Relaxed structures from a DFT study of the gas-phase oxidative addition RhCl(CO) + NH3 → RhH(NH2)Cl(CO)

They can include metastable forms and fragments. Learned potentials proposed many of the starting structures.

A free molecule (1 C, 1 Cl, 3 H, 1 N, 1 O and 1 Rh atoms, singlet), relaxed in ωB97X-D3(BJ):
8
pbc="F F F"
Rh -0.715 0.25 0.425
C 0.625 1.575 0.458
O 1.437 2.37 0.44
Cl -2.449 -1.194 0.424
H -1.047 0.742 -0.959
N 0.631 -1.081 0.096
H 0.153 -1.868 -0.338
H 1.365 -0.795 -0.547

The reactants' complex (1 C, 1 Cl, 3 H, 1 N, 1 O and 1 Rh atoms, triplet), relaxed in ωB97X-D3(BJ):
8
pbc="F F F"
Rh -0.583 -1.049 0.13
C -0.881 -0.585 1.956
O -1.042 -0.277 3.044
Cl -0.401 -1.918 -2.026
N 0.591 0.772 -0.642
H 1.503 0.92 -0.223
H 0.719 0.48 -1.608
H 0.094 1.657 -0.632
